Relaxed structures from a DFT study of an O vacancy in amorphous In-Ga-Zn oxide (In:Ga:Zn = 1:4:1)

They can include metastable forms and reference structures, such as a clean host or a free molecule. Learned potentials proposed many of the starting structures, and made any amorphous part.

A periodic cell (Ga48In12O101Zn12, charge +2), relaxed in HSE06:
173
Lattice="13.0809 0 0 0 13.0809 0 0 0 13.0809" pbc="T T T"
Zn 3.611 0.509 0.031
Ga 7.57 8.515 0.015
Ga 1.265 10.909 0.121
O 4.375 8.501 0.175
O 1.92 12.634 0.151
O 9.147 1.831 0.499
O 9.328 8.409 0.561
O 1.465 7.123 0.738
O 0.041 1.815 1.046
O 3.47 3.714 0.971
Ga 4.957 4.792 1.066
O 7.897 12.803 1.119
In 6.917 1.86 1.292
O 9.337 5.171 1.271
O 11.883 8.423 1.323
O 6.481 3.939 1.439
O 4.54 11.374 1.399
Zn 6.453 11.542 1.354
O 12.503 5.727 1.51
Ga 11.246 12.071 1.469
Ga 1.079 0.351 1.575
O 13.019 11.776 1.56
O 1.82 10.02 1.688
Ga 4.936 8.055 1.832
O 6.745 8.421 1.881
O 3.03 1.159 2.04
Ga 10.95 4.999 2.134
Ga 0.286 7.362 2.13
Ga 10.256 8.961 2.066
Ga 9.844 1.917 2.216
O 4.577 6.253 2.171
O 10.342 10.747 2.345
O 11.188 3.145 2.4
Ga 2.855 2.971 2.496
Zn 7.876 4.57 2.538
Ga 3.347 10.593 2.539
O 10.456 0.26 2.579
Zn 8.904 12.062 2.738
O 5.841 0.854 2.812
O 8.289 2.51 2.943
Zn 0.286 10.217 2.949
Ga 12.832 2.451 2.981
O 1.2 3.546 2.995
O 4.195 9.084 3.228
Ga 4.185 0.316 3.401
O 0.526 0.765 3.352
Ga 7.491 9.045 3.426
O 7.459 10.945 3.443
O 9.228 8.438 3.483
O 1.848 6.373 3.604
Ga 3.582 5.762 3.673
O 0.14 8.362 3.656
O 2.875 12.036 3.714
O 3.782 3.896 3.847
O 10.729 5.534 3.887
O 7.702 5.647 4.056
Zn 7.074 1.564 4.211
Zn 9.256 6.747 4.399
Zn 0.917 4.721 4.471
O 0.256 11.187 4.628
Ga 1.293 12.728 4.626
O 12.412 3.284 4.859
O 3.821 1.275 4.972
O 6.33 3.159 4.981
O 6.629 8.584 4.995
O 8.207 0.23 5.12
O 4.449 6.485 5.123
Ga 1.113 7.565 5.06
O 5.436 12.216 5.094
Ga 7.154 11.682 5.165
Ga 10.901 4.352 5.3
In 4.499 8.597 5.264
Ga 4.56 2.923 5.442
Ga 7.397 4.569 5.473
O 2.496 8.561 5.811
O 0.792 5.934 5.911
O 9.145 4.22 6.031
O 1.153 0.624 6.188
Ga 0.154 10.321 6.234
O 9.024 7.373 6.272
Ga 4.692 0.184 6.381
O 7.937 10.505 6.41
Ga 9.202 1.006 6.503
O 10.615 2.212 6.538
Ga 7.677 8.633 6.533
O 0.088 8.52 6.638
In 12.738 2.072 6.652
O 3.687 4.048 6.674
Ga 4.598 5.659 6.747
O 11.372 5.41 6.798
O 6.414 5.237 6.9
O 4.765 9.688 7.044
O 5.221 1.784 7.093
O 1.538 11.152 7.116
O 11.804 10.648 7.367
Ga 10.122 6.579 7.524
Ga 3.295 10.654 7.547
O 9.709 12.63 7.497
O 0.635 3.661 7.623
Ga 0.116 5.465 7.579
O 3.606 12.464 7.589
O 8.237 2.16 7.653
Zn 1.888 8.216 7.694
Ga 9.593 3.49 7.78
O 6.819 12.696 7.84
Ga 8.233 11.578 7.911
Ga 1.737 12.923 7.882
O 4.218 6.783 8.105
O 12.401 0.635 8.174
Ga 6.629 1.404 8.217
O 6.986 8.055 8.165
Ga 11.373 12.171 8.167
In 2.583 3.306 8.278
Zn 12.022 8.934 8.309
O 9.198 5.31 8.584
In 7.231 6.038 8.605
O 1.58 6.496 8.563
O 10.334 8.033 8.67
O 2.078 1.43 8.851
In 5.039 8.717 8.97
O 2.831 9.525 8.968
O 12.295 5.994 9.184
O 10.722 3.229 9.257
O 8.64 10.519 9.311
Ga 3.231 6.268 9.683
O 0.329 8.883 9.685
O 1.581 12.158 9.77
O 6.242 1.8 9.937
O 3.223 4.398 9.89
In 11.442 1.333 9.961
Ga 9.368 8.912 9.967
O 11.219 12.231 9.985
Ga 0.486 7.06 10.149
O 6.493 5.145 10.236
O 5.352 10.242 10.344
Ga 1.488 10.299 10.301
In 10.92 5.029 10.382
O 4.641 7.344 10.538
Ga 1.732 0.785 10.59
In 7.26 10.654 10.907
O 0.084 1.526 11.127
Zn 6.72 3.365 11.065
O 2.072 6.759 11.115
O 7.96 8.645 11.11
O 10.72 9.472 11.132
O 9.8 1.261 11.216
Ga 6.101 0.583 11.332
Ga 11.434 11.156 11.419
O 7.665 12.633 11.369
Ga 5.763 6.295 11.483
O 9.882 6.391 11.563
O 2.885 1.714 11.691
O 12.537 6.654 11.732
O 8.467 4.031 11.759
O 0.076 10.729 11.806
In 3.091 3.762 11.921
O 2.482 10 11.917
O 4.834 12.562 12.026
Ga 9.742 2.816 12.147
O 11.395 3.629 12.091
O 4.702 5.089 12.348
In 4.555 10.447 12.333
O 1.064 4.158 12.411
O 6.168 2.016 12.488
Ga 12.99 2.718 12.531
In 11.056 7.917 12.485
Zn 2.68 7.974 12.521
Ga 9 0.083 12.563
Ga 8.636 5.63 12.683
O 7.077 6.672 12.764
O 10.542 12.081 12.819
O 6.74 10.205 12.939
Ga 0.514 5.799 12.982

A periodic cell (Ga48In12O101Zn12, charge +2), relaxed in r2SCAN:
173
Lattice="13.0809 0 0 0 13.0809 0 0 0 13.0809" pbc="T T T"
O 4.285 8.35 0.25
O 9.177 1.838 0.297
Ga 1.184 11.068 0.26
O 12.573 1.767 0.379
O 9.176 8.399 0.675
O 2.098 12.652 0.651
O 3.357 3.588 1.092
O 1.333 7.064 1.131
Ga 4.799 4.733 1.16
O 4.614 11.209 1.232
O 7.786 12.882 1.156
O 9.194 5.04 1.326
Ga 11.209 12.069 1.349
Zn 6.515 11.395 1.351
O 6.324 3.838 1.501
O 12.338 5.692 1.506
O 11.657 8.473 1.482
O 12.813 11.305 1.451
In 6.557 1.69 1.61
O 1.876 9.97 1.74
Ga 4.811 7.904 1.928
O 6.628 8.138 1.883
Ga 9.794 1.953 2.051
Ga 12.814 2.248 2.086
Ga 10.824 4.945 2.175
Ga 12.949 7.343 2.202
Ga 10.015 9.1 2.155
O 4.277 6.147 2.29
O 10.11 10.877 2.26
Ga 2.04 0.002 2.41
O 10.538 0.345 2.39
O 11.165 3.134 2.41
Ga 3.484 10.512 2.473
Zn 7.745 4.444 2.604
O 3.336 1.265 2.725
Ga 2.809 2.991 2.731
Zn 8.827 12.242 2.729
O 1.002 3.385 2.785
O 0.386 0.67 2.92
O 8.261 2.455 2.914
Zn 0.272 10.183 2.95
O 7.124 10.766 3.222
O 4.179 9.021 3.331
O 6.022 0.87 3.447
Ga 7.218 8.91 3.407
O 9.034 8.588 3.606
O 3.094 11.979 3.58
O 0.001 8.338 3.748
O 10.666 5.738 3.848
Ga 3.402 5.729 3.898
O 7.672 5.681 4.032
Ga 4.404 0.258 4.068
O 3.524 3.929 4.125
Zn 0.635 4.389 4.375
O 1.575 6.075 4.372
Zn 9.15 6.866 4.372
O 0.193 11.387 4.522
Ga 13.038 0.147 4.638
Zn 7.461 1.695 4.624
O 8.499 12.716 4.594
Ga 7.149 11.463 4.934
O 6.342 3.313 5.074
O 4.256 6.722 5.146
Ga 0.993 7.673 5.143
O 6.434 8.663 5.08
O 12.21 3.626 5.216
O 11.484 0.825 5.297
Ga 10.838 4.779 5.406
O 5.526 12.181 5.371
Ga 7.378 4.748 5.545
In 4.294 8.872 5.496
O 3.79 1.266 5.569
O 2.061 9.134 5.637
Ga 9.836 0.266 5.723
O 1.057 1.168 5.745
Ga 4.798 2.815 5.943
Ga 0.987 10.652 5.993
O 9.16 4.362 6.144
O 8.739 1.647 6.227
O 8.899 7.41 6.291
O 7.856 10.52 6.417
Ga 7.561 8.67 6.545
Ga 4.626 5.884 6.747
O 11.437 5.96 6.704
Ga 2.494 0.575 6.839
In 12.618 2.246 6.793
O 2.116 11.809 6.772
O 3.943 4.161 6.95
O 6.449 5.564 6.92
O 0.485 7.481 6.949
Ga 5.476 12.931 7.04
O 5.743 1.711 7.188
O 4.556 10.059 7.21
O 12.663 10.465 7.24
O 10.067 12.195 7.177
Ga 9.303 2.968 7.398
O 0.685 4.118 7.458
Ga 10.127 6.906 7.574
Ga 13.078 5.795 7.711
O 3.981 7.311 7.671
Ga 8.476 11.547 7.846
Ga 11.793 11.925 7.934
O 12.549 0.494 7.999
Zn 2.149 8.062 7.961
O 10.965 2.735 8.127
O 4.011 12.819 8.054
O 7.103 12.774 8.083
O 6.928 8.184 8.209
Ga 3.196 11.181 8.193
Zn 12.341 8.896 8.301
O 2.129 1.643 8.372
In 2.474 3.674 8.373
O 10.46 8.454 8.531
Ga 6.926 1.523 8.568
O 8.027 2.978 8.692
In 7.364 6.205 8.681
O 9.369 5.773 8.831
In 4.945 8.754 8.9
O 1.694 6.45 9.058
O 2.688 9.604 9.068
O 12.226 6.234 9.298
O 8.675 10.629 9.373
In 11.378 1.161 9.631
O 1.911 12.027 9.682
O 11.295 12.018 9.723
O 0.287 8.914 9.927
Ga 1.767 0.763 10.037
Ga 9.476 9.06 9.993
O 3.219 4.36 10.138
O 6.202 1.795 10.248
O 6.435 5.23 10.168
Ga 3.048 6.189 10.32
In 10.75 5.337 10.413
Ga 0.426 7.14 10.428
O 5.334 10.067 10.381
O 0.141 1.647 10.536
Zn 7.121 3.477 10.463
O 4.551 7.228 10.458
Ga 1.45 10.364 10.466
O 9.761 1.213 10.92
In 7.214 10.648 10.891
O 8.035 8.648 11.07
O 10.777 9.504 11.249
Ga 11.465 11.222 11.348
O 2.744 1.548 11.431
O 11.351 3.615 11.445
Ga 5.936 0.503 11.532
Ga 5.653 6.2 11.515
O 7.557 12.638 11.469
O 4.643 12.306 11.614
O 8.535 4.046 11.652
O 1.89 6.778 11.657
O 9.751 6.478 11.774
O 0.154 11.11 11.754
Ga 9.791 2.741 11.908
O 12.42 6.662 11.912
Ga 12.973 2.734 12.009
In 3.105 3.473 12.067
O 2.373 9.996 12.103
In 4.511 10.3 12.341
O 1.049 4.138 12.367
O 4.545 5.079 12.441
Ga 8.943 0.108 12.549
In 10.926 7.96 12.641
O 6.987 6.603 12.741
O 10.482 12.119 12.692
Zn 3.58 0.338 12.796
Ga 8.531 5.542 12.761
O 6.727 10.105 12.918
O 5.346 1.42 13.041
Ga 0.595 5.804 13.038
Zn 2.395 8.192 13.057
Ga 7.496 8.424 13.052

A periodic cell (Ga48In12O101Zn12, charge +2), relaxed in HSE06:
173
Lattice="13.0809 0 0 0 13.0809 0 0 0 13.0809" pbc="T T T"
O 9.195 1.825 0.272
O 4.274 8.374 0.252
Ga 1.191 11.088 0.263
O 12.575 1.787 0.365
O 9.172 8.417 0.661
O 2.116 12.666 0.657
O 3.333 3.595 1.078
O 1.319 7.08 1.109
Ga 4.78 4.726 1.18
O 4.631 11.204 1.207
O 7.798 12.876 1.153
O 9.193 5.045 1.335
Zn 6.531 11.38 1.33
Ga 11.208 12.061 1.341
O 12.813 11.314 1.443
O 12.331 5.705 1.516
O 11.641 8.468 1.466
In 6.552 1.681 1.628
O 6.285 3.818 1.552
O 1.878 10.009 1.746
Ga 4.814 7.913 1.91
O 6.625 8.144 1.874
Ga 9.796 1.948 2.025
Ga 12.808 2.246 2.074
Ga 10.013 9.097 2.146
Ga 10.825 4.944 2.186
Ga 12.946 7.361 2.187
O 4.281 6.164 2.305
O 10.119 10.871 2.259
Ga 2.063 0.028 2.409
O 10.542 0.346 2.37
O 11.159 3.131 2.395
Ga 3.493 10.535 2.443
Zn 7.742 4.437 2.599
Ga 2.791 3.021 2.725
Zn 8.839 12.237 2.724
O 3.332 1.301 2.765
O 0.983 3.387 2.77
O 0.405 0.684 2.921
O 8.263 2.439 2.89
Zn 0.277 10.209 2.951
O 7.132 10.762 3.221
O 4.179 9.04 3.306
Ga 7.224 8.91 3.393
O 6.03 0.857 3.453
O 9.031 8.565 3.584
O 3.127 12.001 3.559
O 13.07 8.354 3.731
O 10.655 5.716 3.865
Ga 3.383 5.776 3.91
O 7.67 5.654 4.047
Ga 4.41 0.278 4.082
O 3.462 3.985 4.108
Zn 0.654 4.393 4.36
O 1.553 6.109 4.356
Zn 9.142 6.854 4.378
O 0.213 11.408 4.526
Ga 13.057 0.164 4.637
Zn 7.48 1.689 4.611
O 8.521 12.699 4.592
Ga 7.163 11.464 4.927
O 6.351 3.282 5.121
Ga 0.964 7.689 5.136
O 6.431 8.659 5.059
O 12.233 3.645 5.239
O 4.189 6.758 5.216
O 11.499 0.822 5.294
Ga 10.848 4.78 5.429
In 4.29 8.905 5.427
O 5.552 12.184 5.391
O 3.819 1.257 5.606
Ga 7.383 4.729 5.559
O 2.046 9.136 5.631
Ga 9.855 0.256 5.714
O 1.067 1.168 5.765
Ga 4.84 2.781 6.029
Ga 0.986 10.659 5.993
O 8.757 1.633 6.212
O 9.166 4.348 6.155
O 8.892 7.413 6.299
O 7.851 10.509 6.41
Ga 7.543 8.662 6.534
O 11.433 5.959 6.729
In 12.619 2.25 6.79
Ga 4.613 5.868 6.777
O 2.12 11.804 6.778
Ga 2.503 0.564 6.852
O 6.439 5.549 6.919
O 0.471 7.486 6.94
O 3.946 4.135 6.962
Ga 5.497 12.922 7.059
O 4.51 9.961 7.192
O 12.664 10.479 7.231
O 10.077 12.179 7.162
O 5.749 1.69 7.263
Ga 9.306 2.943 7.393
O 0.681 4.119 7.502
Ga 10.122 6.913 7.581
Ga 0.003 5.805 7.747
Ga 8.491 11.531 7.831
O 3.947 7.155 7.859
Zn 2.155 8.056 7.938
Ga 11.797 11.932 7.931
O 12.545 0.501 7.992
O 10.966 2.712 8.111
O 4.031 12.768 8.054
O 7.128 12.761 8.086
O 6.893 8.166 8.185
Ga 3.191 11.156 8.19
Zn 12.348 8.901 8.283
O 2.171 1.631 8.385
In 2.473 3.659 8.375
O 10.463 8.463 8.524
Ga 6.956 1.487 8.616
O 8.048 2.944 8.7
In 7.349 6.208 8.667
O 9.346 5.803 8.845
In 4.931 8.719 8.911
O 1.624 6.469 9.055
O 2.681 9.598 9.069
O 12.192 6.247 9.313
O 8.672 10.625 9.363
In 11.393 1.162 9.625
O 1.91 12.034 9.69
O 11.31 12.023 9.718
O 0.278 8.936 9.923
Ga 1.778 0.768 10.048
Ga 9.496 9.078 9.985
O 3.192 4.394 10.123
O 6.424 5.24 10.152
O 6.24 1.778 10.284
Ga 3.037 6.229 10.253
Zn 7.117 3.491 10.45
In 10.73 5.344 10.409
Ga 0.403 7.166 10.433
O 5.337 10.058 10.362
O 0.146 1.654 10.532
O 4.54 7.243 10.518
Ga 1.446 10.374 10.47
O 9.775 1.206 10.898
In 7.212 10.631 10.872
O 8.058 8.653 11.056
O 10.784 9.514 11.249
Ga 11.477 11.229 11.344
O 2.747 1.587 11.43
O 11.333 3.618 11.416
Ga 5.644 6.182 11.519
O 7.569 12.609 11.475
Ga 5.957 0.482 11.555
O 1.884 6.783 11.626
O 4.647 12.305 11.602
O 8.524 4.04 11.665
O 9.766 6.462 11.796
O 0.159 11.121 11.76
Ga 9.781 2.732 11.879
O 12.417 6.698 11.922
Ga 12.957 2.75 11.995
In 3.071 3.521 12.054
O 2.374 10.01 12.1
In 4.51 10.305 12.322
O 1.024 4.157 12.359
O 4.569 5.047 12.455
Ga 8.948 0.094 12.552
In 10.913 7.974 12.633
O 6.998 6.603 12.72
O 10.487 12.115 12.687
Zn 3.584 0.355 12.771
Ga 8.536 5.536 12.767
O 6.721 10.091 12.89
Ga 0.575 5.82 13.033
Zn 2.401 8.178 13.009
Ga 7.503 8.422 13.024
O 5.375 1.378 13.067

A periodic cell (Ga48In12O101Zn12, charge +2), relaxed in r2SCAN:
173
Lattice="13.0809 0 0 0 13.0809 0 0 0 13.0809" pbc="T T T"
O 4.3 8.484 0.098
Ga 1.323 10.986 0.051
O 5.424 1.277 0.223
Zn 3.565 0.837 0.342
O 2.01 12.705 0.285
O 9.173 8.664 0.392
O 8.987 1.875 0.609
O 1.365 7.211 0.715
O 3.357 3.738 0.985
Ga 4.914 4.714 1.102
O 0.085 1.867 1.153
O 4.76 11.288 1.179
O 9.239 5.189 1.34
O 11.705 8.471 1.293
O 6.454 3.866 1.45
O 12.426 5.786 1.502
O 8.008 12.775 1.503
In 6.883 1.796 1.586
O 1.943 10.1 1.587
Ga 11.203 12.031 1.579
Ga 1.007 0.336 1.689
Ga 4.855 8 1.73
O 6.613 8.652 1.668
O 13.009 11.773 1.653
Ga 10.081 9.076 1.99
Zn 6.32 11.981 2.032
Ga 10.889 5.026 2.147
Ga 0.135 7.461 2.067
O 4.592 6.226 2.18
O 2.935 1.253 2.251
Ga 9.771 1.923 2.329
O 11.116 3.189 2.438
Ga 3.522 10.637 2.398
Ga 2.696 3.078 2.523
O 10.223 10.806 2.546
O 10.644 0.375 2.587
Zn 7.842 4.475 2.615
Zn 0.512 10.299 2.951
O 5.828 0.646 3.065
O 8.236 2.487 3.133
Ga 12.713 2.453 3.078
O 1.072 3.609 3.103
O 4.151 9.012 3.107
O 9.032 8.397 3.332
Ga 7.345 9.118 3.311
Zn 8.957 12.192 3.251
O 0.515 0.828 3.444
Ga 4.048 0.424 3.546
O 1.798 6.424 3.605
O 0.152 8.464 3.585
Ga 3.526 5.857 3.688
O 7.067 10.953 3.652
O 3.447 11.83 3.748
O 3.793 3.981 3.781
O 10.677 5.617 3.889
O 7.659 5.518 4.152
Zn 9.133 6.756 4.359
Zn 7.09 1.196 4.65
Zn 0.875 4.695 4.612
O 0.642 11.147 4.707
O 8.743 0.172 4.885
O 6.577 8.548 4.876
O 12.292 3.302 4.969
Ga 0.978 7.531 5.037
Ga 0.43 12.936 4.992
O 3.833 1.409 5.125
In 4.378 8.673 5.146
O 6.372 2.956 5.171
O 4.351 6.594 5.162
Ga 4.556 3.108 5.301
Ga 10.869 4.473 5.33
Ga 6.419 11.122 5.457
O 11.873 0.384 5.571
Ga 7.468 4.401 5.578
O 2.285 8.81 5.806
O 6.038 12.864 5.776
Ga 10.121 0.506 6.003
O 0.998 5.932 5.987
O 9.217 4.055 6.134
Ga 0.697 10.041 6.133
O 9.053 7.313 6.266
O 4.913 10.289 6.289
O 1.306 0.681 6.398
Ga 7.663 8.539 6.406
O 12.903 8.458 6.386
O 7.844 10.43 6.474
Ga 4.516 0.412 6.594
O 3.8 4.154 6.624
O 11.532 5.547 6.702
In 12.667 2.084 6.808
Ga 4.751 5.776 6.791
O 6.5 5.211 6.932
O 10.486 1.974 7.093
O 10.114 12.165 7.278
Ga 10.337 6.683 7.513
O 3.392 12.34 7.492
O 0.767 3.657 7.64
Ga 0.216 5.457 7.628
O 13.042 10.901 7.636
O 5.02 1.774 7.688
O 6.614 7.851 7.707
Zn 2.418 8.063 7.68
Ga 8.473 11.557 7.822
Ga 9.543 3.348 7.973
O 4.043 6.9 8.019
Ga 4.102 10.702 7.961
Ga 1.697 13.068 8.094
In 2.82 3.256 8.234
Zn 12.337 8.971 8.209
Ga 11.757 12.102 8.159
O 12.659 0.636 8.409
O 10.549 8.288 8.43
O 7.872 2.811 8.543
Ga 6.594 1.45 8.586
O 9.477 5.366 8.599
In 7.535 6.112 8.554
O 1.555 6.582 8.584
O 2.662 9.77 8.638
O 7.285 12.786 8.568
O 2.233 1.496 9.046
O 5.464 10.427 9.145
O 12.3 6.008 9.184
O 8.498 10.478 9.32
O 10.753 3.183 9.466
In 6.113 8.566 9.615
Ga 3.29 6.328 9.676
O 0.337 8.916 9.802
Ga 9.405 8.922 9.753
O 1.596 12.215 9.839
O 3.28 4.462 9.862
O 11.202 12.125 9.931
O 6.51 5.16 10.05
O 8.028 7.742 10.009
In 11.448 1.251 10.059
Ga 0.503 7.081 10.154
Ga 1.527 10.333 10.174
In 6.9 11.475 10.32
O 6.144 1.844 10.371
Zn 7.251 3.431 10.369
In 10.96 5.032 10.439
O 4.759 7.314 10.555
Ga 1.761 0.835 10.736
O 2.123 6.786 11.107
O 10.587 9.462 11.087
O 5.02 12.166 11.234
O 0.092 1.494 11.27
Ga 5.811 6.099 11.434
Ga 11.377 11.124 11.445
O 9.924 1.15 11.452
Ga 5.914 0.634 11.698
O 9.909 6.335 11.686
O 12.528 6.678 11.715
O 6.575 9.622 11.731
O 2.931 1.75 11.808
O 8.482 3.978 11.772
O 2.529 10.074 11.804
O 7.56 12.775 11.803
In 3.059 3.822 11.872
O 0.038 10.774 11.856
Ga 9.76 2.77 12.247
O 11.375 3.661 12.286
In 4.62 10.429 12.339
O 1.033 4.188 12.414
O 4.699 5.05 12.388
In 10.993 7.941 12.447
Zn 2.575 8.049 12.496
Ga 12.966 2.734 12.628
Ga 8.615 5.574 12.716
O 7.092 6.674 12.688
Ga 9.004 0.043 12.851
O 10.504 11.955 12.926
Ga 0.457 5.815 12.998
Ga 7.406 8.53 13.014

A periodic cell (Ga48In12O101Zn12, charge +2), relaxed in HSE06:
173
Lattice="13.0809 0 0 0 13.0809 0 0 0 13.0809" pbc="T T T"
Ga 1.34 11.017 0.04
O 4.285 8.481 0.107
O 5.434 1.247 0.219
Zn 3.55 0.899 0.347
O 2.017 12.728 0.307
O 9.157 8.659 0.382
O 8.995 1.863 0.598
O 1.346 7.213 0.736
O 3.357 3.726 1
O 0.086 1.879 1.147
Ga 4.907 4.704 1.11
O 4.788 11.248 1.175
O 9.235 5.179 1.345
O 11.673 8.473 1.279
O 6.437 3.847 1.457
O 12.398 5.797 1.506
O 8.01 12.779 1.493
In 6.883 1.787 1.578
O 1.95 10.125 1.574
O 13.007 11.78 1.645
Ga 11.202 12.024 1.566
Ga 0.989 0.344 1.687
Ga 4.839 7.985 1.732
O 6.603 8.611 1.671
Ga 0.081 7.485 2.045
Ga 10.056 9.079 1.977
Zn 6.326 11.98 2.039
Ga 10.877 5.016 2.16
O 4.589 6.212 2.191
O 2.944 1.267 2.272
Ga 9.772 1.913 2.316
O 11.114 3.182 2.445
Ga 3.535 10.633 2.385
O 10.223 10.801 2.529
O 10.643 0.368 2.564
Ga 2.705 3.083 2.552
Zn 7.83 4.46 2.617
Zn 0.529 10.305 2.944
O 5.833 0.646 3.054
O 8.236 2.476 3.108
Ga 12.717 2.464 3.078
O 1.077 3.608 3.114
O 4.144 9.005 3.106
Zn 8.966 12.191 3.24
O 9.018 8.389 3.315
Ga 7.331 9.097 3.307
O 0.505 0.835 3.44
Ga 4.059 0.425 3.547
O 0.168 8.459 3.569
O 7.072 10.928 3.642
Ga 3.552 5.843 3.719
O 1.831 6.406 3.653
O 3.472 11.828 3.727
O 3.794 3.97 3.822
O 10.671 5.604 3.899
O 7.66 5.509 4.154
Zn 9.132 6.753 4.354
Zn 7.096 1.194 4.641
Zn 0.875 4.711 4.614
O 0.651 11.159 4.697
O 8.761 0.183 4.865
O 6.563 8.563 4.883
O 12.289 3.307 4.979
Ga 0.984 7.531 5.034
Ga 0.426 12.942 4.988
O 3.859 1.39 5.137
In 4.357 8.674 5.138
O 6.38 2.961 5.172
O 4.368 6.6 5.184
Ga 4.567 3.088 5.345
Ga 10.868 4.474 5.347
Ga 6.428 11.085 5.445
O 11.876 0.38 5.577
Ga 7.463 4.409 5.587
O 6.064 12.828 5.745
O 2.276 8.812 5.807
Ga 10.123 0.504 5.997
O 0.958 5.944 5.997
O 9.211 4.073 6.145
Ga 0.674 10.048 6.113
O 9.045 7.329 6.255
O 4.914 10.269 6.286
O 1.294 0.673 6.406
Ga 7.643 8.528 6.414
O 12.896 8.468 6.366
O 7.844 10.412 6.482
Ga 4.574 0.395 6.588
O 3.808 4.141 6.662
O 11.509 5.56 6.719
In 12.652 2.082 6.805
Ga 4.749 5.776 6.811
O 6.497 5.215 6.943
O 10.48 1.992 7.052
O 10.113 12.177 7.281
Ga 10.304 6.694 7.504
O 3.441 12.342 7.493
O 0.72 3.676 7.642
Ga 0.183 5.483 7.638
O 13.011 10.903 7.607
O 5.104 1.749 7.652
O 6.625 7.834 7.734
Zn 2.404 8.077 7.688
Ga 8.484 11.541 7.82
Ga 9.539 3.339 7.964
O 4.019 6.894 8.026
Ga 4.123 10.691 7.962
Ga 1.77 0.003 8.075
In 2.729 3.336 8.249
Zn 12.327 8.991 8.193
Ga 11.764 12.127 8.153
O 12.627 0.673 8.411
O 10.548 8.284 8.43
Ga 6.628 1.427 8.595
O 7.891 2.793 8.559
O 9.463 5.379 8.599
In 7.523 6.098 8.576
O 1.531 6.598 8.588
O 2.671 9.788 8.641
O 7.303 12.762 8.572
O 2.255 1.528 9.02
O 5.487 10.405 9.137
O 12.301 5.998 9.222
O 8.508 10.471 9.322
O 10.739 3.179 9.456
In 6.13 8.559 9.636
Ga 3.279 6.352 9.688
O 0.342 8.94 9.782
Ga 9.412 8.921 9.753
O 1.611 12.246 9.81
O 3.238 4.487 9.883
O 11.22 12.128 9.926
O 8.038 7.741 10.014
In 11.447 1.257 10.064
O 6.514 5.141 10.063
Ga 0.493 7.108 10.161
Ga 1.533 10.355 10.169
In 6.911 11.461 10.312
O 6.168 1.809 10.377
Zn 7.253 3.41 10.373
In 10.934 5.02 10.415
O 4.782 7.295 10.548
Ga 1.757 0.871 10.702
O 2.12 6.835 11.099
O 10.594 9.461 11.089
O 5.048 12.134 11.232
O 0.097 1.522 11.252
O 9.933 1.144 11.449
Ga 5.807 6.076 11.44
Ga 11.389 11.124 11.433
Ga 5.93 0.602 11.701
O 9.927 6.306 11.7
O 12.54 6.734 11.736
O 6.567 9.598 11.737
O 2.913 1.778 11.795
O 8.486 3.963 11.778
O 2.537 10.1 11.8
O 0.061 10.812 11.837
O 7.575 12.748 11.795
In 3.041 3.841 11.887
Ga 9.765 2.759 12.243
O 11.375 3.65 12.265
In 4.628 10.415 12.342
O 1.027 4.21 12.432
O 4.686 5.045 12.399
In 10.969 7.938 12.439
Zn 2.548 8.07 12.521
Ga 12.969 2.744 12.624
Ga 8.621 5.555 12.719
O 7.099 6.652 12.679
Ga 9.009 0.033 12.844
O 10.512 11.951 12.915
Ga 0.433 5.83 13.008
Ga 7.392 8.505 13.017
